Relaxed surfaces of ScZrHf2Os4 (I4/mmm)

Miller indices refer to the conventional cell with roughly a = 6.5 Å, c = 6.5 Å. A slab's termination, or an adsorbate's site, needn't be the most stable one. Unless it was free, the lattice is the bulk crystal's, which may come from another functional.

A (110) slab (6 Hf, 12 Os, 3 Sc and 3 Zr atoms), relaxed in r2SCAN with the first 8 atoms held:
24
Lattice="5.6115 0 0 -1.8755 5.2888 0 0 0 26.4584" pbc="T T F"
Sc 0 0 12.083
Os 2.806 0 12.083
Os -0.938 2.644 12.083
Zr 1.868 2.644 12.083
Os 0.934 1.322 14.375
Hf 3.74 1.322 14.375
Hf -0.004 3.967 14.375
Os 2.802 3.967 14.375
Zr 0 0 7.499
Sc 1.868 2.644 7.49
Os 2.806 0 7.648
Os -0.938 2.644 7.648
Os 0.93 1.316 9.796
Hf 3.736 1.325 9.781
Hf 0 3.964 9.781
Os 2.806 3.973 9.796
Zr 0 0 16.684
Os 2.806 0 16.664
Os -0.938 2.644 16.664
Sc 1.868 2.644 16.663
Os 0.912 1.292 18.845
Os 2.824 3.997 18.845
Hf 3.706 1.346 18.936
Hf 0.03 3.943 18.936

A (101) slab (6 Hf, 12 Os, 3 Sc and 3 Zr atoms), relaxed in r2SCAN with the first 8 atoms held:
24
Lattice="5.6115 0 0 1.868 5.2915 0 0 0 26.4526" pbc="T T F"
Zr 1.876 1.327 12.081
Os 4.681 1.327 12.081
Os 2.81 3.973 12.081
Hf 5.615 3.973 12.081
Sc 0.008 0.005 14.372
Os 2.813 0.005 14.372
Os 0.942 2.651 14.372
Hf 3.747 2.651 14.372
Hf 1.911 1.352 7.536
Zr 5.576 3.945 7.477
Os 4.712 1.285 7.621
Os 2.78 4.015 7.621
Hf 0 0 9.78
Os 2.811 0.001 9.79
Os 0.937 2.651 9.79
Sc 3.749 2.652 9.795
Hf 1.889 1.337 16.675
Os 4.689 1.328 16.654
Os 2.813 3.98 16.654
Zr 5.613 3.971 16.681
Os 2.82 0.013 18.818
Os 0.951 2.655 18.818
Hf 0.022 0.015 18.913
Sc 3.747 2.651 18.985

A (112) slab (8 Hf, 16 Os, 4 Sc and 4 Zr atoms), relaxed in r2SCAN:
32
Lattice="5.6115 0 0 0 9.1667 0 0 0 25.5777" pbc="T T F"
Hf 5.427 6.872 7.691
Os 5.333 2.296 8.003
Sc 1.985 0.017 8.728
Zr 1.968 4.574 8.775
Os 4.784 4.609 8.864
Os 4.838 9.15 8.875
Os 1.003 2.301 10.056
Hf 3.748 2.286 10.132
Os 0.935 6.859 10.056
Hf 3.707 6.887 10.145
Os 2.807 0.002 11.439
Os 2.807 4.584 11.425
Sc 0.021 4.588 11.477
Zr 0.023 9.16 11.481
Hf 1.908 2.289 12.804
Os 4.711 2.294 12.787
Hf 1.851 6.872 12.774
Os 4.659 6.877 12.79
Sc 3.737 0.005 14.101
Os 0.951 4.585 14.139
Zr 3.735 4.577 14.097
Os 0.952 0.001 14.153
Hf 0.051 2.304 15.433
Hf 0.01 6.869 15.445
Os 2.824 2.275 15.521
Os 2.756 6.884 15.522
Os 4.586 0.026 16.714
Os 4.533 4.567 16.703
Sc 1.774 4.601 16.849
Zr 1.791 9.158 16.803
Os 4.037 6.879 17.575
Hf 3.943 2.289 17.887

A (211) slab (8 Hf, 16 Os, 4 Sc and 4 Zr atoms), relaxed in r2SCAN with the first 16 atoms held:
32
Lattice="5.6115 0 0 -0.0075 9.1621 0 0 0 24.2601" pbc="T T F"
Os 0.938 2.296 10.146
Zr 3.744 2.296 10.146
Os 0.934 6.877 10.146
Hf 3.74 6.877 10.146
Sc 1.876 0.006 11.469
Os 4.681 0.006 11.469
Hf 1.872 4.587 11.469
Os 4.678 4.587 11.469
Hf 0.004 2.297 12.792
Os 2.81 2.297 12.792
Zr 0 6.878 12.792
Os 2.806 6.878 12.792
Os 0.942 0.008 14.114
Hf 3.747 0.008 14.114
Os 0.938 4.589 14.114
Sc 3.744 4.589 14.114
Hf 1.799 2.309 7.603
Zr 1.791 6.863 7.556
Os 4.681 2.239 7.737
Os 4.657 6.933 7.743
Hf 5.589 0.004 8.809
Os 2.723 4.594 8.828
Sc 5.544 4.587 8.78
Os 2.724 9.157 8.779
Os 4.767 2.316 15.415
Os 4.755 6.862 15.425
Zr 1.935 2.294 15.499
Hf 1.919 6.882 15.46
Os 2.728 4.609 16.541
Os 2.816 9.146 16.52
Hf 0.054 4.601 16.646
Sc 0.028 9.155 16.717

A (321) slab (12 Hf, 24 Os, 6 Sc and 6 Zr atoms), relaxed in r2SCAN with the first 16 atoms held:
48
Lattice="5.6115 0 0 -1.8831 13.994 0 0 0 24.5272" pbc="T T F"
Zr 1.868 5.501 10.964
Os 4.674 5.501 10.964
Os 0.926 12.498 10.964
Hf 3.732 12.498 10.964
Sc 0 3.002 11.831
Os 2.806 3.002 11.831
Os -0.942 9.999 11.831
Hf 1.864 9.999 11.831
Os 0.938 0.504 12.697
Zr 3.744 0.504 12.697
Hf -0.004 7.501 12.697
Os 2.802 7.501 12.697
Os 0.934 5.002 13.563
Hf 3.74 5.002 13.563
Sc -0.008 11.999 13.563
Os 2.798 11.999 13.563
Zr -0.035 1.53 7.597
Os -0.783 8.408 7.723
Hf 1.876 8.476 7.665
Os 2.892 1.475 7.756
Sc 1.846 12.965 8.32
Hf -0.042 5.981 8.369
Os 2.719 6.042 8.49
Os -1.012 13.096 8.505
Os 0.879 3.484 9.213
Hf 3.702 3.518 9.211
Zr -0.077 10.517 9.166
Os 2.728 10.474 9.273
Hf 1.881 0.999 10.118
Os 4.68 1.005 10.112
Os 0.933 8.001 10.126
Sc 3.756 7.996 10.129
Hf 1.867 2.506 14.408
Os 4.683 2.496 14.408
Os 0.926 9.492 14.406
Zr 3.723 9.51 14.418
Os 2.873 0.001 15.261
Os -0.872 7.014 15.265
Sc 1.94 6.983 15.346
Hf -1.817 13.976 15.324
Os 2.898 4.409 16.017
Os -0.879 11.41 16.062
Zr 0.01 4.528 16.186
Hf 1.854 11.542 16.162
Os 0.846 2.086 16.763
Os 2.697 9.149 16.804
Sc 3.748 1.944 16.94
Hf 0.033 8.992 16.887

A (312) slab (12 Hf, 24 Os, 6 Sc and 6 Zr atoms), relaxed in r2SCAN with the first 16 atoms held:
48
Lattice="5.6115 0 0 1.8605 13.997 0 0 0 24.5251" pbc="T T F"
Os 0.938 4.005 10.964
Zr 3.744 4.005 10.964
Sc 1.868 11.003 10.964
Os 4.674 11.003 10.964
Hf 1.872 6.505 11.83
Os 4.678 6.505 11.83
Os 2.802 13.503 11.83
Hf 5.608 13.503 11.83
Sc 1.876 2.006 12.696
Os 4.681 2.006 12.696
Os 2.806 9.005 12.696
Zr 5.612 9.005 12.696
Os 2.81 4.507 13.561
Hf 5.615 4.507 13.561
Hf 3.74 11.505 13.561
Os 6.546 11.505 13.561
Sc 3.752 0.988 7.587
Zr 1.834 7.968 7.592
Os 4.768 8.164 7.738
Os 1.035 1.107 7.756
Hf 1.845 3.525 8.392
Hf 5.639 10.536 8.381
Os 4.584 3.427 8.499
Os 2.758 10.375 8.467
Sc 5.54 5.99 9.183
Zr 3.667 12.974 9.165
Os 2.739 6.023 9.252
Os 6.47 13.006 9.277
Os 2.805 1.494 10.122
Hf 5.618 1.502 10.119
Hf 3.747 8.507 10.12
Os 6.552 8.488 10.113
Os 2.813 0.005 14.407
Os 0.935 7.005 14.402
Sc 3.722 6.997 14.401
Zr 7.464 13.995 14.42
Os 0.998 2.499 15.301
Hf 3.789 2.53 15.317
Hf 1.932 9.519 15.324
Os 4.739 9.491 15.265
Os 4.77 5.063 16.028
Os 2.892 12.072 16.027
Zr 1.904 4.986 16.209
Sc 5.645 11.964 16.221
Os 4.591 0.496 16.785
Os 2.653 7.444 16.794
Hf 1.915 0.519 16.883
Hf 5.613 7.516 16.862
